Relaxed structures: Al0.1875Ga0.8125N/Al0.25Ga0.75N on Al0.1875Ga0.8125N(0001)

Each layer is strained to the substrate's lattice, and an alloy is one quasirandom cell.

Bulk Al0.25Ga0.75N, strained in its (0001) plane (4 Al, 12 Ga and 16 N atoms), relaxed in r2SCAN+rVV10:
32
Lattice="6.334 0 0 -3.167 5.4854 0 0 0 10.2615" pbc="T T T"
N 3.164 3.659 0.64
N 1.548 0.934 0.671
N 4.786 0.931 0.662
N 0.002 3.617 0.665
Al -0.002 1.83 1.283
Ga 3.169 1.828 1.275
Ga -1.582 4.569 1.284
Ga 1.581 4.571 1.286
N 3.169 1.831 3.216
N -0.004 1.868 3.187
N -1.553 4.55 3.243
N 1.55 4.552 3.238
Ga 1.578 0.918 3.842
Al 0.002 3.652 3.839
Ga 4.754 0.916 3.851
Ga 3.164 3.657 3.863
N 0.036 3.674 5.735
N 1.617 0.936 5.791
N 4.718 0.896 5.811
N 3.133 3.636 5.821
Ga 0 1.835 6.397
Al 3.169 1.828 6.402
Ga -1.575 4.569 6.396
Al 1.578 4.57 6.389
N 0 1.831 8.339
N 3.167 1.825 8.297
N -1.578 4.572 8.345
N 1.578 4.571 8.286
Ga 1.586 0.919 8.974
Ga 4.748 0.91 8.964
Ga 0.007 3.658 8.975
Ga 3.16 3.656 8.951

A superlattice of the two layers (12 Al, 36 Ga and 48 N atoms), relaxed in r2SCAN:
96
Lattice="6.334 0 0 -3.167 5.4854 0 0 0 30.8316" pbc="T T T"
N 0 3.612 0.617
N 1.583 0.954 0.694
N 4.75 0.954 0.696
N 3.167 3.614 0.672
Al 0 1.832 1.272
Al 3.167 1.828 1.287
Ga -1.579 4.565 1.279
Ga 1.579 4.564 1.279
N 0 1.831 3.162
N 3.167 1.868 3.184
N -1.616 4.549 3.235
N 1.615 4.549 3.234
Ga 1.583 0.919 3.83
Ga 4.75 0.919 3.83
Al 3.167 3.649 3.833
Ga 0 3.651 3.846
N 3.167 3.654 5.733
N 1.583 0.916 5.784
N 4.751 0.916 5.784
N 0 3.654 5.797
Ga 0 1.825 6.431
Ga 3.167 1.834 6.418
Ga -1.592 4.569 6.418
Ga 1.591 4.569 6.418
N -0.001 1.825 8.384
N 3.167 1.829 8.372
N -1.587 4.573 8.379
N 1.586 4.573 8.379
Ga 1.586 0.917 9.03
Ga 4.747 0.917 9.03
Ga 0 3.657 9.017
Ga 3.167 3.654 9.023
N 1.587 0.953 10.996
N 4.746 0.953 10.996
N -0.001 3.619 10.974
N 3.166 3.615 10.974
Al 0 1.826 11.575
Al 3.166 1.828 11.593
Ga -1.585 4.571 11.596
Ga 1.584 4.57 11.596
N 0 1.827 13.46
N 3.166 1.866 13.494
N -1.617 4.552 13.549
N 1.616 4.551 13.549
Ga 1.579 0.921 14.144
Ga 4.754 0.922 14.142
Ga -0.001 3.645 14.15
Al 3.167 3.65 14.139
N 3.167 3.656 16.029
N 1.544 0.935 16.104
N 4.788 0.936 16.1
N -0.001 3.612 16.101
Al -0.002 1.83 16.724
Ga 3.168 1.834 16.702
Ga -1.588 4.566 16.71
Ga 1.587 4.567 16.706
N 3.168 1.833 18.646
N -0.003 1.868 18.625
N -1.554 4.549 18.672
N 1.553 4.551 18.663
Ga 1.58 0.918 19.273
Ga 4.753 0.914 19.282
Al 0.002 3.653 19.269
Ga 3.163 3.657 19.299
N 1.619 0.937 21.225
N 4.717 0.896 21.244
N 0.037 3.677 21.167
N 3.133 3.637 21.257
Ga 0 1.836 21.83
Al 3.17 1.829 21.839
Ga -1.574 4.57 21.831
Al 1.578 4.571 21.826
N 3.168 1.827 23.735
N 1.579 4.572 23.724
N 0 1.832 23.774
N -1.578 4.572 23.782
Ga 1.586 0.92 24.41
Ga 4.749 0.911 24.402
Ga 0.007 3.659 24.414
Ga 3.16 3.657 24.393
N 3.165 3.66 26.347
N 1.548 0.935 26.37
N 4.787 0.932 26.365
N 0.003 3.619 26.368
Al 0 1.832 26.984
Ga 3.168 1.826 26.979
Ga -1.58 4.573 26.989
Ga 1.581 4.574 26.997
N 3.168 1.826 28.923
N 0 1.869 28.888
N -1.548 4.555 28.95
N 1.548 4.556 28.955
Al 0 3.648 29.549
Ga 1.577 0.921 29.561
Ga 4.757 0.922 29.564
Ga 3.168 3.656 29.559

A superlattice of the two layers (11 Al, 37 Ga and 48 N atoms), relaxed in r2SCAN:
96
Lattice="6.334 0 0 -3.167 5.4854 0 0 0 30.8316" pbc="T T T"
N 0.003 1.833 0.646
N 3.169 1.869 0.61
N 1.617 4.55 0.603
N -1.612 4.551 0.661
Al 3.163 3.655 1.246
Ga 1.593 0.917 1.266
Ga 4.746 0.909 1.254
Ga 0.009 3.664 1.273
N 1.586 0.915 3.214
N 4.749 0.912 3.206
N 0.003 3.659 3.222
N 3.164 3.657 3.15
Ga -0.001 1.826 3.848
Ga 3.168 1.836 3.841
Ga -1.592 4.568 3.841
Ga 1.592 4.57 3.847
N -0.001 1.825 5.8
N 3.167 1.829 5.792
N -1.587 4.573 5.799
N 1.586 4.574 5.803
Ga 1.585 0.917 6.446
Ga 4.748 0.918 6.449
Ga -0.001 3.656 6.435
Ga 3.167 3.654 6.441
N 1.585 0.954 8.412
N 4.747 0.954 8.414
N -0.001 3.619 8.39
N 3.166 3.615 8.388
Al -0.001 1.826 8.995
Al 3.166 1.829 9.008
Ga -1.587 4.57 9.009
Ga 1.585 4.57 9.009
N -0.001 1.827 10.883
N 3.165 1.869 10.907
N -1.62 4.551 10.96
N 1.617 4.551 10.96
Ga 1.581 0.92 11.555
Ga 4.75 0.92 11.553
Ga -0.002 3.65 11.559
Al 3.166 3.65 11.557
N 1.579 0.915 13.509
N 4.752 0.915 13.505
N -0.002 3.653 13.506
N 3.166 3.656 13.454
Ga 3.167 1.835 14.131
Ga -1.59 4.565 14.138
Ga 1.587 4.566 14.134
Ga -0.003 1.83 14.158
N 3.169 1.832 16.076
N -0.004 1.866 16.114
N -1.555 4.547 16.103
N 1.552 4.55 16.093
Ga 1.586 0.913 16.716
Ga 4.746 0.909 16.727
Al 0.002 3.659 16.712
Ga 3.163 3.656 16.732
N 0.037 3.68 18.607
N 1.621 0.935 18.665
N 4.714 0.894 18.687
N 3.132 3.636 18.692
Ga 0 1.836 19.263
Al 3.169 1.828 19.278
Ga -1.576 4.569 19.269
Al 1.578 4.57 19.266
N 0 1.831 21.208
N 3.167 1.826 21.172
N -1.579 4.571 21.218
N 1.578 4.571 21.162
Ga 1.585 0.919 21.847
Ga 4.749 0.911 21.836
Ga 0.006 3.657 21.848
Ga 3.16 3.656 21.827
N 1.547 0.934 23.807
N 4.787 0.932 23.797
N 0.002 3.617 23.802
N 3.165 3.659 23.777
Al -0.002 1.831 24.422
Ga 3.169 1.827 24.411
Ga -1.581 4.569 24.422
Ga 1.581 4.572 24.424
N -0.003 1.869 26.328
N 3.17 1.83 26.354
N -1.551 4.55 26.382
N 1.55 4.553 26.376
Ga 1.58 0.918 26.982
Ga 4.754 0.915 26.994
Al 0.003 3.653 26.981
Ga 3.164 3.657 26.999
N 1.62 0.935 28.934
N 0.038 3.677 28.878
N 4.717 0.894 28.956
N 3.133 3.637 28.954
Ga 0.002 1.836 29.537
Al 3.17 1.833 29.546
Ga -1.577 4.567 29.54
Al 1.583 4.567 29.535
